Relaxed structures: Fm-3m Xe(110) on Fdd2 Ag2O3(010)

3 cells of Xe(110) on 4 of Ag2O3(010), with [1-1-2] along [001]; the film is strained by −1.2% and −3.4% in the plane and +2.7% along its normal. The learned potential PET-MAD placed the film on the substrate, for up to three pairs of terminations. DFT then relaxed up to 6 Å on each side of the interface, with the rest of the substrate held and the rest of the film rigid, and the same atoms of each slab alone.

The interface (Ag56O84Xe27), relaxed in r2SCAN+rVV10:
167
Lattice="-7.2418 0 0 0 -10.4777 0 0 0 56" pbc="T T F"
O -4.629 -7.849 6.936
O -1.008 -7.849 6.936
O -6.439 -2.61 6.936
O -2.819 -2.61 6.936
Ag -6.013 -6.54 7.406
Ag -2.392 -6.54 7.406
Ag -4.203 -1.301 7.406
Ag -0.582 -1.301 7.406
O -5.64 -10.454 7.681
O -2.019 -10.454 7.681
O -3.829 -5.215 7.681
O -0.208 -5.215 7.681
Ag -4.445 -9.043 8.498
Ag -0.824 -9.043 8.498
Ag -6.256 -3.804 8.498
Ag -2.635 -3.804 8.498
O -6.669 -7.695 9.083
O -3.048 -7.695 9.083
O -4.859 -2.456 9.083
O -1.238 -2.456 9.083
O -4.042 -10.302 10.092
O -0.421 -10.302 10.092
O -5.853 -5.063 10.092
O -2.232 -5.063 10.092
Ag -3.621 -6.485 10.578
Ag 0 -6.485 10.578
Ag -5.431 -1.246 10.578
Ag -1.811 -1.246 10.578
O -4.884 -7.86 11.203
O -1.263 -7.86 11.203
O -6.694 -2.621 11.203
O -3.073 -2.621 11.203
Ag -3.643 -9.258 11.787
Ag -0.022 -9.258 11.787
Ag -5.453 -4.02 11.787
Ag -1.832 -4.02 11.787
O -4.035 -5.419 12.245
O -0.414 -5.419 12.245
O -5.845 -0.18 12.245
O -2.224 -0.18 12.245
O -6.75 -8.039 13.345
O -3.129 -8.039 13.345
O -4.94 -2.8 13.345
O -1.319 -2.8 13.345
Ag -4.522 -6.622 13.806
Ag -0.901 -6.622 13.806
Ag -6.332 -1.383 13.806
Ag -2.712 -1.383 13.806
O -5.774 -5.239 14.407
O -2.153 -5.239 14.407
O -3.964 0 14.407
O -0.343 0 14.407
Ag -6.332 -9.094 15.009
Ag -2.712 -9.094 15.009
Ag -4.522 -3.855 15.009
Ag -0.901 -3.855 15.009
O -4.94 -7.678 15.47
O -1.319 -7.678 15.47
O -6.75 -2.439 15.47
O -3.129 -2.439 15.47
O -5.845 -10.297 16.57
O -2.224 -10.297 16.57
O -4.035 -5.058 16.57
O -0.414 -5.058 16.57
Ag -5.427 -6.475 17.03
Ag -1.806 -6.475 17.03
Ag -7.238 -1.236 17.03
Ag -3.617 -1.236 17.03
O -6.679 -7.858 17.632
O -3.058 -7.858 17.632
O -4.869 -2.619 17.632
O -1.248 -2.619 17.632
Ag -5.427 -9.242 18.234
Ag -1.806 -9.242 18.234
Ag -7.238 -4.003 18.234
Ag -3.617 -4.003 18.234
O -5.845 -5.419 18.695
O -2.224 -5.419 18.695
O -4.035 -0.18 18.695
O -0.414 -0.18 18.695
O -4.94 -8.039 19.794
O -1.319 -8.039 19.794
O -6.75 -2.8 19.794
O -3.129 -2.8 19.794
Ag -6.332 -6.622 20.255
Ag -2.712 -6.622 20.255
Ag -4.522 -1.383 20.255
Ag -0.901 -1.383 20.255
O -3.964 -5.239 20.857
O -0.343 -5.239 20.857
O -5.774 0 20.857
O -2.153 0 20.857
Ag -4.522 -9.094 21.459
Ag -0.901 -9.094 21.459
Ag -6.332 -3.855 21.459
Ag -2.712 -3.855 21.459
O -6.75 -7.678 21.92
O -3.129 -7.678 21.92
O -4.94 -2.439 21.92
O -1.319 -2.439 21.92
O -4.035 -10.297 23.019
O -0.414 -10.297 23.019
O -5.845 -5.058 23.019
O -2.224 -5.058 23.019
Ag -7.226 -6.475 23.493
Ag -3.609 -6.471 23.494
Ag -5.419 -1.231 23.489
Ag -1.798 -1.234 23.489
O -4.852 -7.868 24.064
O -1.228 -7.869 24.07
O -6.655 -2.629 24.055
O -3.03 -2.637 24.061
Ag -7.218 -9.247 24.673
Ag -3.598 -9.242 24.67
Ag -5.399 -3.996 24.669
Ag -1.769 -4.006 24.665
O -4.04 -5.423 25.18
O -0.406 -5.43 25.174
O -5.848 -0.184 25.172
O -2.225 -0.19 25.17
O -6.69 -8.033 26.191
O -3.083 -8.003 26.173
O -4.854 -2.762 26.168
O -1.211 -2.78 26.153
Ag -4.475 -6.664 26.757
Ag -0.823 -6.657 26.765
Ag -6.242 -1.418 26.759
Ag -2.591 -1.448 26.756
O -5.682 -5.233 27.503
O -2.013 -5.229 27.503
O -3.798 -0.059 27.493
O -0.284 -0.014 27.471
Ag -2.451 -9.154 27.813
Ag -4.266 -3.91 27.847
Ag -6.156 -9.131 27.875
Ag -0.618 -3.898 27.85
O -4.759 -7.828 28.312
O -1.126 -7.808 28.328
O -6.478 -2.576 28.32
O -2.863 -2.622 28.314
Xe -5.601 -10.302 30.491
Xe -3.445 -6.051 30.579
Xe -0.906 -3.025 31.106
Xe -2.113 -9.874 32.847
Xe -6.88 -6.55 32.904
Xe -4.522 -2.925 33.157
Xe -5.712 -9.923 35.222
Xe -3.265 -6.451 35.207
Xe -0.881 -2.947 35.318
Xe -2.077 -9.933 37.442
Xe -6.905 -6.44 37.442
Xe -4.491 -2.948 37.442
Xe -5.698 -9.933 39.666
Xe -3.284 -6.44 39.666
Xe -0.87 -2.948 39.666
Xe -2.077 -9.933 41.889
Xe -6.905 -6.44 41.889
Xe -4.491 -2.948 41.889
Xe -5.682 -9.93 44.178
Xe -3.268 -6.437 44.178
Xe -0.855 -2.945 44.178
Xe -2.07 -9.937 46.425
Xe -6.898 -6.444 46.425
Xe -4.484 -2.952 46.425
Xe -5.721 -9.935 48.734
Xe -3.307 -6.443 48.734
Xe -0.893 -2.95 48.734

The strained slab of Fm-3m Xe(110) alone (Xe27), relaxed in r2SCAN+rVV10:
27
Lattice="-7.2418 0 0 0 -10.4777 0 0 0 32" pbc="T T F"
Xe -5.684 -9.931 6.921
Xe -3.264 -6.439 6.934
Xe -0.852 -2.948 6.922
Xe -2.066 -9.933 9.248
Xe -6.888 -6.443 9.255
Xe -4.479 -2.949 9.254
Xe -5.683 -9.939 11.499
Xe -3.264 -6.444 11.503
Xe -0.856 -2.948 11.497
Xe -2.054 -9.934 13.787
Xe -6.882 -6.441 13.787
Xe -4.468 -2.949 13.787
Xe -5.675 -9.934 16.011
Xe -3.261 -6.441 16.011
Xe -0.847 -2.949 16.011
Xe -2.054 -9.934 18.234
Xe -6.882 -6.441 18.234
Xe -4.468 -2.949 18.234
Xe -5.659 -9.931 20.523
Xe -3.245 -6.438 20.523
Xe -0.832 -2.946 20.523
Xe -2.047 -9.938 22.77
Xe -6.875 -6.445 22.77
Xe -4.461 -2.953 22.77
Xe -5.698 -9.936 25.079
Xe -3.284 -6.444 25.079
Xe -0.87 -2.951 25.079
